Relaxed structures: Pnma MoGe2(001) on Cmcm NbB(010)

1 cell of MoGe2(001) on 2 of NbB(010), with [010] along [100]; the film is strained by −0.1% and −4.6% in the plane and +1.3% along its normal. The learned potential PET-MAD placed the film on the substrate, for up to three pairs of terminations. DFT then relaxed up to 6 Å on each side of the interface, with the rest of the substrate held and the rest of the film rigid, and the same atoms of each slab alone.

The interface (12 B, 12 Ge, 6 Mo and 12 Nb atoms), relaxed in r2SCAN+rVV10:
42
Lattice="0 3.2922 0 -6.3284 0 0 0 0 38.4" pbc="T T F"
Nb -5.54 3.291 6.591
Nb -2.376 3.291 6.591
B -3.958 1.641 7.328
B -0.794 1.641 7.328
B -5.539 1.645 8.313
B -2.375 1.645 8.313
Nb -3.954 3.29 9.072
Nb -0.79 3.29 9.072
Nb -5.537 1.647 10.889
Nb -2.373 1.647 10.889
B -3.955 0 11.643
B -0.791 0 11.643
B -5.537 0 12.669
B -2.373 0 12.669
Nb -3.949 1.646 13.421
Nb -0.793 1.646 13.415
Nb -5.572 0.001 15.243
Nb -2.345 0.001 15.29
B -3.974 1.647 15.946
B -0.785 1.647 16.115
B -5.541 1.647 16.944
B -2.324 1.647 17.107
Nb -3.934 0.001 17.645
Nb -0.77 0.001 18.027
Mo -2.859 1.648 19.683
Ge -5.008 0.003 19.839
Mo -6.261 1.65 21.238
Ge -1.893 0.003 21.462
Ge -3.771 1.649 22.235
Ge -5.506 0.003 23.062
Ge -1.105 1.65 23.803
Mo -3.093 0.003 24.133
Mo -6.261 0.005 25.53
Ge -4.274 1.646 25.85
Ge -2.357 0.007 26.611
Ge -0.628 1.651 27.406
Ge -5.052 0.008 28.201
Mo -3.06 1.653 28.477
Mo -6.193 1.655 29.866
Ge -1.859 0.007 30.105
Ge -3.735 1.661 31.085
Ge -5.588 0.014 31.895

The strained slab of Pnma MoGe2(001) alone (12 Ge and 6 Mo atoms), relaxed in r2SCAN+rVV10:
18
Lattice="0 3.2922 0 -6.3284 0 0 0 0 25.6" pbc="T T F"
Ge -5.072 0.008 6.623
Mo -3.228 1.654 6.956
Mo -6.196 1.655 8.239
Ge -1.855 0.008 8.369
Ge -3.749 1.654 9.361
Ge -5.515 0.008 10.107
Ge -1.105 1.655 10.823
Mo -3.096 0.008 11.221
Mo -6.271 0.01 12.591
Ge -4.284 1.651 12.91
Ge -2.366 0.012 13.671
Ge -0.638 1.656 14.467
Ge -5.062 0.013 15.262
Mo -3.07 1.658 15.538
Mo -6.202 1.66 16.926
Ge -1.869 0.012 17.165
Ge -3.745 1.666 18.145
Ge -5.598 0.019 18.955

The interface (12 B, 12 Ge, 6 Mo and 12 Nb atoms), relaxed in r2SCAN+rVV10:
42
Lattice="0 3.2922 0 -6.3284 0 0 0 0 38.4" pbc="T T F"
Nb -5.54 3.291 6.81
Nb -2.376 3.291 6.81
B -3.958 1.641 7.547
B -0.794 1.641 7.547
B -5.539 1.645 8.531
B -2.375 1.645 8.531
Nb -3.954 3.29 9.291
Nb -0.79 3.29 9.291
Nb -5.537 1.647 11.108
Nb -2.373 1.647 11.108
B -3.955 0 11.862
B -0.791 0 11.862
B -5.537 0 12.888
B -2.373 0 12.888
Nb -3.953 1.646 13.634
Nb -0.789 1.646 13.635
Nb -5.519 0 15.476
Nb -2.383 0 15.471
B -0.782 1.646 16.235
B -3.954 1.646 16.294
B -5.518 1.646 17.203
B -2.369 1.646 17.157
Nb -0.775 0 17.988
Nb -3.961 0 18.143
Ge -2.225 1.646 19.465
Ge -5.902 0 20.315
Ge -4.197 1.646 21.305
Mo -2.158 0 21.411
Mo -5.379 0 22.907
Ge -1.017 1.646 23.173
Ge -2.917 0 23.938
Ge -4.631 1.645 24.733
Ge -0.225 3.289 25.49
Mo -2.213 1.648 25.811
Mo -5.368 1.643 27.17
Ge -3.362 3.292 27.599
Ge -1.425 1.646 28.296
Ge -5.971 3.291 29.088
Mo -2.132 0 30.16
Ge -4.09 1.646 30.329
Mo -5.588 3.292 31.527
Ge -1.062 1.646 31.758

The strained slab of Pnma MoGe2(001) alone (12 Ge and 6 Mo atoms), relaxed in r2SCAN+rVV10:
18
Lattice="0 3.2922 0 -6.3284 0 0 0 0 25.6" pbc="T T F"
Ge -1.832 1.644 6.514
Ge -6.218 3.289 7.447
Ge -4.001 1.644 8.427
Mo -2.065 3.29 8.755
Mo -5.311 3.29 9.988
Ge -0.959 1.644 10.415
Ge -2.88 3.291 11.154
Ge -4.6 1.643 11.887
Ge -0.173 3.287 12.685
Mo -2.162 1.646 13.006
Mo -5.316 1.641 14.365
Ge -3.31 3.29 14.794
Ge -1.374 1.644 15.492
Ge -5.919 3.289 16.284
Mo -2.081 3.29 17.355
Ge -4.039 1.644 17.524
Mo -5.537 3.289 18.722
Ge -1.011 1.644 18.953
